Relaxed structures: KAuO2

Films of KAuO2 with (100) faces were cut to different thicknesses. Each has the bulk's composition, and bare surfaces. The in-plane lattice was held at the bulk's, and all atoms relaxed.

KAuO2 (Cmcm), relaxed in HSE06:
{"group": "Cmcm", "cell": {"a": 4.408, "b": 11.994, "c": 5.971}, "sites": [["Au", "4c", 0, 0.4977, 0.75], ["K", "4c", 0, 0.2052, 0.75], ["O", "8f", 0, 0.39, 0.0048]]}

KAuO2 (Cmcm), relaxed in r2SCAN+D4:
{"group": "Cmcm", "cell": {"a": 4.113, "b": 12.011, "c": 6.006}, "sites": [["Au", "4c", 0, 0.4972, 0.75], ["K", "4c", 0, 0.2088, 0.75], ["O", "8f", 0, 0.3892, 0.0055]]}

The (100) surface of KAuO2 (Cmcm), 4.3 Å film, relaxed in HSE06:
16
Lattice="5.9713 0 0 0 11.9961 0 0 0 15.1661" pbc="T T F"
K 4.479 3.27 6.396
K 1.493 8.726 6.396
Au 4.479 0.006 7.049
Au 1.493 11.99 7.049
O 0.008 1.307 7.067
O 2.978 1.307 7.067
O 2.993 10.689 7.067
O 5.964 10.689 7.067
O 2.993 4.691 8.099
O 5.964 4.691 8.099
Au 1.493 5.992 8.117
Au 4.479 6.004 8.117
O 0.008 7.305 8.099
O 2.978 7.305 8.099
K 1.493 2.728 8.77
K 4.479 9.268 8.77

The (100) surface of KAuO2 (Cmcm), 4.3 Å film, relaxed in PBEsol:
16
Lattice="5.9962 0 0 0 11.8315 0 0 0 15.1661" pbc="T T F"
K 4.497 3.252 6.407
K 1.499 8.579 6.407
Au 4.497 0.009 7.011
O 0.01 1.314 7.03
O 2.988 1.314 7.03
O 3.009 10.517 7.03
O 5.986 10.517 7.03
Au 1.499 11.823 7.011
O 3.009 4.602 8.136
O 5.986 4.602 8.136
O 0.01 7.23 8.136
O 2.988 7.23 8.136
Au 1.499 5.907 8.155
Au 4.497 5.924 8.155
K 1.499 2.664 8.76
K 4.497 9.168 8.76

The (100) surface of KAuO2 (Cmcm), 4.3 Å film, relaxed in r2SCAN:
16
Lattice="6.0093 0 0 0 11.9937 0 0 0 15.1661" pbc="T T F"
K 4.507 3.251 6.381
K 1.502 8.742 6.381
Au 4.507 0.008 7.103
O 0.009 1.319 7.118
O 2.995 1.319 7.118
O 3.014 10.674 7.118
O 6 10.674 7.118
Au 1.502 11.986 7.103
O 3.014 4.678 8.048
O 6 4.678 8.048
O 0.009 7.316 8.048
O 2.995 7.316 8.048
Au 1.502 5.989 8.064
Au 4.507 6.004 8.064
K 1.502 2.746 8.785
K 4.507 9.248 8.785

The (100) surface of KAuO2 (Cmcm), 4.3 Å film, relaxed in r2SCAN+D4:
16
Lattice="6.0059 0 0 0 12.0135 0 0 0 15.1661" pbc="T T F"
K 4.504 3.218 6.363
K 1.501 8.795 6.363
Au 4.504 0.007 7.18
O 0.008 1.319 7.193
O 2.995 1.319 7.193
O 3.011 10.694 7.193
O 5.998 10.694 7.193
Au 1.501 12.007 7.18
O 3.011 4.687 7.973
O 5.998 4.687 7.973
Au 1.501 6 7.986
Au 4.504 6.013 7.986
O 0.008 7.326 7.973
O 2.995 7.326 7.973
K 1.501 2.788 8.803
K 4.504 9.225 8.803

The (100) surface of KAuO2 (Cmcm), 6.5 Å film, relaxed in HSE06:
24
Lattice="5.9713 0 0 0 11.9961 0 0 0 17.3323" pbc="T T F"
Au 4.479 0.005 6.517
O 0.008 1.316 6.548
O 2.978 1.316 6.548
O 2.994 10.68 6.548
O 5.963 10.68 6.548
Au 1.493 11.991 6.517
K 4.479 3.342 6.568
K 1.493 8.654 6.568
K 1.493 2.379 8.666
O 3.017 4.681 8.666
O 5.94 4.681 8.666
Au 1.493 5.969 8.666
Au 4.479 6.027 8.666
O 0.031 7.315 8.666
O 2.954 7.315 8.666
K 4.479 9.617 8.666
Au 4.479 0.005 10.816
O 0.008 1.316 10.784
O 2.978 1.316 10.784
K 4.479 3.342 10.764
K 1.493 8.654 10.764
O 2.994 10.68 10.784
O 5.963 10.68 10.784
Au 1.493 11.991 10.816

The (100) surface of KAuO2 (Cmcm), 6.5 Å film, relaxed in PBEsol:
24
Lattice="5.9962 0 0 0 11.8315 0 0 0 17.3323" pbc="T T F"
Au 4.497 0.009 6.549
Au 1.499 11.823 6.549
O 0.012 1.322 6.575
O 2.986 1.322 6.575
K 4.497 3.305 6.591
K 1.499 8.526 6.591
O 3.01 10.509 6.575
O 5.984 10.509 6.575
K 1.499 2.341 8.666
O 3.033 4.592 8.666
O 5.962 4.592 8.666
Au 1.499 5.883 8.666
Au 4.497 5.949 8.666
O 0.034 7.239 8.666
O 2.964 7.239 8.666
K 4.497 9.49 8.666
K 4.497 3.305 10.741
K 1.499 8.526 10.741
Au 4.497 0.009 10.783
O 0.012 1.322 10.757
O 2.986 1.322 10.757
O 3.01 10.509 10.757
O 5.984 10.509 10.757
Au 1.499 11.823 10.783

The (100) surface of KAuO2 (Cmcm), 6.5 Å film, relaxed in r2SCAN:
24
Lattice="6.0093 0 0 0 11.9937 0 0 0 17.3323" pbc="T T F"
Au 4.507 0.009 6.605
O 0.012 1.328 6.627
O 2.993 1.328 6.627
K 4.507 3.34 6.609
K 1.502 8.654 6.609
O 3.017 10.665 6.627
O 5.997 10.665 6.627
Au 1.502 11.985 6.605
K 1.502 2.412 8.666
O 3.04 4.668 8.666
O 5.974 4.668 8.666
Au 1.502 5.964 8.666
Au 4.507 6.03 8.666
O 0.036 7.325 8.666
O 2.969 7.325 8.666
K 4.507 9.582 8.666
Au 4.507 0.009 10.727
O 0.012 1.328 10.706
O 2.993 1.328 10.706
K 4.507 3.34 10.723
K 1.502 8.654 10.723
O 3.017 10.665 10.706
O 5.997 10.665 10.706
Au 1.502 11.985 10.727

The (100) surface of KAuO2 (Cmcm), 6.5 Å film, relaxed in r2SCAN+D4:
24
Lattice="6.0059 0 0 0 12.0135 0 0 0 17.3323" pbc="T T F"
K 4.504 3.338 6.622
K 1.501 8.676 6.622
Au 4.504 0.009 6.651
O 0.012 1.329 6.669
O 2.991 1.329 6.669
O 3.015 10.685 6.669
O 5.994 10.685 6.669
Au 1.501 12.004 6.651
K 1.501 2.441 8.666
O 3.039 4.678 8.666
O 5.969 4.678 8.666
Au 1.501 5.973 8.666
Au 4.504 6.04 8.666
O 0.036 7.335 8.666
O 2.966 7.335 8.666
K 4.504 9.572 8.666
Au 4.504 0.009 10.681
O 0.012 1.329 10.663
O 2.991 1.329 10.663
K 4.504 3.338 10.711
K 1.501 8.676 10.711
O 3.015 10.685 10.663
O 5.994 10.685 10.663
Au 1.501 12.004 10.681

The (100) surface of KAuO2 (Cmcm), 8.7 Å film, relaxed in HSE06:
32
Lattice="5.9713 0 0 0 11.9961 0 0 0 19.4984" pbc="T T F"
K 4.479 3.346 6.486
K 1.493 8.65 6.486
Au 4.479 0.006 6.681
O 0.008 1.313 6.709
O 2.977 1.313 6.709
O 2.994 10.683 6.709
O 5.963 10.683 6.709
Au 1.493 11.99 6.681
O 3.014 4.681 8.451
O 5.943 4.681 8.451
Au 1.493 5.97 8.456
Au 4.479 6.026 8.456
O 0.029 7.315 8.451
O 2.957 7.315 8.451
K 1.493 2.457 8.736
K 4.479 9.539 8.736
K 4.479 3.541 10.763
K 1.493 8.455 10.763
Au 4.479 0.028 11.043
O 0.029 1.317 11.048
O 2.957 1.317 11.048
O 3.014 10.679 11.048
O 5.943 10.679 11.048
Au 1.493 11.968 11.043
O 2.994 4.685 12.789
O 5.963 4.685 12.789
Au 1.493 5.992 12.817
Au 4.479 6.004 12.817
O 0.008 7.311 12.789
O 2.977 7.311 12.789
K 1.493 2.652 13.012
K 4.479 9.344 13.012

The (100) surface of KAuO2 (Cmcm), 8.7 Å film, relaxed in PBEsol:
32
Lattice="5.9962 0 0 0 11.8315 0 0 0 19.4984" pbc="T T F"
K 4.497 3.309 6.524
K 1.499 8.522 6.524
Au 4.497 0.009 6.742
Au 1.499 11.822 6.742
O 0.012 1.32 6.765
O 2.987 1.32 6.765
O 3.01 10.512 6.765
O 5.985 10.512 6.765
O 3.031 4.592 8.476
O 5.964 4.592 8.476
Au 1.499 5.883 8.483
Au 4.497 5.948 8.483
O 0.033 7.24 8.476
O 2.966 7.24 8.476
K 1.499 2.421 8.769
K 4.497 9.411 8.769
K 4.497 3.495 10.729
K 1.499 8.337 10.729
Au 4.497 0.032 11.015
O 0.033 1.324 11.023
O 2.966 1.324 11.023
O 3.031 10.507 11.023
O 5.964 10.507 11.023
Au 1.499 11.799 11.015
O 3.01 4.596 12.733
O 5.985 4.596 12.733
O 0.012 7.235 12.733
O 2.987 7.235 12.733
Au 1.499 5.907 12.756
Au 4.497 5.925 12.756
K 1.499 2.607 12.974
K 4.497 9.225 12.974

The (100) surface of KAuO2 (Cmcm), 8.7 Å film, relaxed in r2SCAN:
32
Lattice="6.0093 0 0 0 11.9937 0 0 0 19.4984" pbc="T T F"
K 4.507 3.333 6.556
K 1.502 8.661 6.556
Au 4.507 0.008 6.892
O 0.01 1.326 6.909
O 2.994 1.326 6.909
O 3.015 10.668 6.909
O 5.999 10.668 6.909
Au 1.502 11.985 6.892
O 3.038 4.668 8.473
O 5.975 4.668 8.473
Au 1.502 5.964 8.484
Au 4.507 6.03 8.484
O 0.034 7.326 8.473
O 2.971 7.326 8.473
K 1.502 2.504 8.848
K 4.507 9.49 8.848
K 4.507 3.493 10.65
K 1.502 8.501 10.65
Au 4.507 0.033 11.014
O 0.034 1.329 11.025
O 2.971 1.329 11.025
O 3.038 10.664 11.025
O 5.975 10.664 11.025
Au 1.502 11.961 11.014
O 3.015 4.671 12.589
O 5.999 4.671 12.589
Au 1.502 5.988 12.607
Au 4.507 6.005 12.607
O 0.01 7.322 12.589
O 2.994 7.322 12.589
K 1.502 2.664 12.942
K 4.507 9.33 12.942

The (100) surface of KAuO2 (Cmcm), 8.7 Å film, relaxed in r2SCAN+D4:
32
Lattice="6.0059 0 0 0 12.0135 0 0 0 19.4984" pbc="T T F"
K 4.504 3.312 6.584
K 1.501 8.702 6.584
Au 4.504 0.007 7.057
O 0.008 1.326 7.068
O 2.995 1.326 7.068
O 3.011 10.688 7.068
O 5.998 10.688 7.068
Au 1.501 12.007 7.057
O 3.038 4.678 8.454
O 5.971 4.678 8.454
Au 1.501 5.974 8.469
Au 4.504 6.04 8.469
O 0.035 7.335 8.454
O 2.968 7.335 8.454
K 1.501 2.558 8.935
K 4.504 9.456 8.935
K 4.504 3.449 10.563
K 1.501 8.564 10.563
Au 4.504 0.033 11.03
O 0.035 1.329 11.044
O 2.968 1.329 11.044
O 3.038 10.685 11.044
O 5.971 10.685 11.044
Au 1.501 11.98 11.03
O 3.011 4.681 12.43
O 5.998 4.681 12.43
Au 1.501 6 12.442
Au 4.504 6.014 12.442
O 0.008 7.332 12.43
O 2.995 7.332 12.43
K 1.501 2.695 12.914
K 4.504 9.319 12.914

The (100) surface of KAuO2 (Cmcm), 10.8 Å film, relaxed in HSE06:
40
Lattice="5.9713 0 0 0 11.9961 0 0 0 21.6645" pbc="T T F"
Au 4.479 0.006 6.538
K 4.479 3.35 6.511
K 1.493 8.646 6.511
Au 1.493 11.99 6.538
O 0.008 1.315 6.568
O 2.977 1.315 6.568
O 2.994 10.681 6.568
O 5.963 10.681 6.568
O 3.016 4.681 8.543
O 5.941 4.681 8.543
Au 1.493 5.97 8.544
Au 4.479 6.026 8.544
O 0.03 7.315 8.543
O 2.956 7.315 8.543
K 1.493 2.426 8.632
K 4.479 9.57 8.632
Au 4.479 0.027 10.832
O 0.026 1.321 10.832
O 2.959 1.321 10.832
K 4.479 3.522 10.832
K 1.493 8.474 10.832
O 3.012 10.675 10.832
O 5.945 10.675 10.832
Au 1.493 11.969 10.832
K 1.493 2.426 13.033
K 4.479 9.57 13.033
O 3.016 4.681 13.122
O 5.941 4.681 13.122
Au 1.493 5.97 13.121
Au 4.479 6.026 13.121
O 0.03 7.315 13.122
O 2.956 7.315 13.122
Au 4.479 0.006 15.127
O 0.008 1.315 15.097
O 2.977 1.315 15.097
O 2.994 10.681 15.097
O 5.963 10.681 15.097
Au 1.493 11.99 15.127
K 4.479 3.35 15.154
K 1.493 8.646 15.154

The (100) surface of KAuO2 (Cmcm), 10.8 Å film, relaxed in PBEsol:
40
Lattice="5.9962 0 0 0 11.8315 0 0 0 21.6645" pbc="T T F"
Au 4.497 0.009 6.614
O 0.012 1.321 6.638
O 2.986 1.321 6.638
K 4.497 3.313 6.569
K 1.499 8.518 6.569
O 3.01 10.51 6.638
O 5.984 10.51 6.638
Au 1.499 11.822 6.614
O 3.032 4.592 8.581
O 5.962 4.592 8.581
Au 1.499 5.883 8.584
Au 4.497 5.949 8.584
O 0.034 7.239 8.581
O 2.964 7.239 8.581
K 1.499 2.39 8.674
K 4.497 9.441 8.674
Au 4.497 0.032 10.832
O 0.03 1.328 10.832
O 2.968 1.328 10.832
K 4.497 3.482 10.832
K 1.499 8.35 10.832
O 3.028 10.503 10.832
O 5.967 10.503 10.832
Au 1.499 11.8 10.832
K 1.499 2.39 12.991
K 4.497 9.441 12.991
O 3.032 4.592 13.083
O 5.962 4.592 13.083
Au 1.499 5.883 13.081
Au 4.497 5.949 13.081
O 0.034 7.239 13.083
O 2.964 7.239 13.083
O 0.012 1.321 15.027
O 2.986 1.321 15.027
O 3.01 10.51 15.027
O 5.984 10.51 15.027
Au 4.497 0.009 15.051
K 4.497 3.313 15.095
K 1.499 8.518 15.095
Au 1.499 11.822 15.051

The (100) surface of KAuO2 (Cmcm), 10.8 Å film, relaxed in r2SCAN:
40
Lattice="6.0093 0 0 0 11.9937 0 0 0 21.6645" pbc="T T F"
K 4.507 3.349 6.639
K 1.502 8.645 6.639
Au 4.507 0.009 6.715
O 0.012 1.327 6.736
O 2.993 1.327 6.736
O 3.016 10.667 6.736
O 5.997 10.667 6.736
Au 1.502 11.984 6.715
O 3.039 4.668 8.641
O 5.974 4.668 8.641
Au 1.502 5.964 8.647
Au 4.507 6.03 8.647
O 0.035 7.326 8.641
O 2.97 7.326 8.641
K 1.502 2.454 8.727
K 4.507 9.54 8.727
Au 4.507 0.032 10.832
O 0.03 1.334 10.832
O 2.975 1.334 10.832
K 4.507 3.502 10.832
K 1.502 8.492 10.832
O 3.035 10.66 10.832
O 5.979 10.66 10.832
Au 1.502 11.962 10.832
K 1.502 2.454 12.938
K 4.507 9.54 12.938
O 3.039 4.668 13.024
O 5.974 4.668 13.024
Au 1.502 5.964 13.018
Au 4.507 6.03 13.018
O 0.035 7.326 13.024
O 2.97 7.326 13.024
Au 4.507 0.009 14.95
O 0.012 1.327 14.929
O 2.993 1.327 14.929
O 3.016 10.667 14.929
O 5.997 10.667 14.929
Au 1.502 11.984 14.95
K 4.507 3.349 15.025
K 1.502 8.645 15.025

The (100) surface of KAuO2 (Cmcm), 10.8 Å film, relaxed in r2SCAN+D4:
40
Lattice="6.0059 0 0 0 12.0135 0 0 0 21.6645" pbc="T T F"
K 4.504 3.347 6.709
K 1.501 8.666 6.709
Au 4.504 0.009 6.82
O 0.011 1.328 6.837
O 2.992 1.328 6.837
O 3.014 10.686 6.837
O 5.995 10.686 6.837
Au 1.501 12.004 6.82
O 3.039 4.678 8.696
O 5.97 4.678 8.696
Au 1.501 5.973 8.704
Au 4.504 6.041 8.704
O 0.036 7.336 8.696
O 2.967 7.336 8.696
K 1.501 2.482 8.78
K 4.504 9.531 8.78
Au 4.504 0.033 10.832
O 0.03 1.334 10.832
O 2.973 1.334 10.832
K 4.504 3.483 10.832
K 1.501 8.531 10.832
O 3.033 10.68 10.832
O 5.975 10.68 10.832
Au 1.501 11.981 10.832
K 1.501 2.482 12.884
K 4.504 9.531 12.884
O 3.039 4.678 12.969
O 5.97 4.678 12.969
Au 1.501 5.973 12.961
Au 4.504 6.041 12.961
O 0.036 7.336 12.969
O 2.967 7.336 12.969
Au 4.504 0.009 14.845
O 0.011 1.328 14.828
O 2.992 1.328 14.828
O 3.014 10.686 14.828
O 5.995 10.686 14.828
Au 1.501 12.004 14.845
K 4.504 3.347 14.956
K 1.501 8.666 14.956
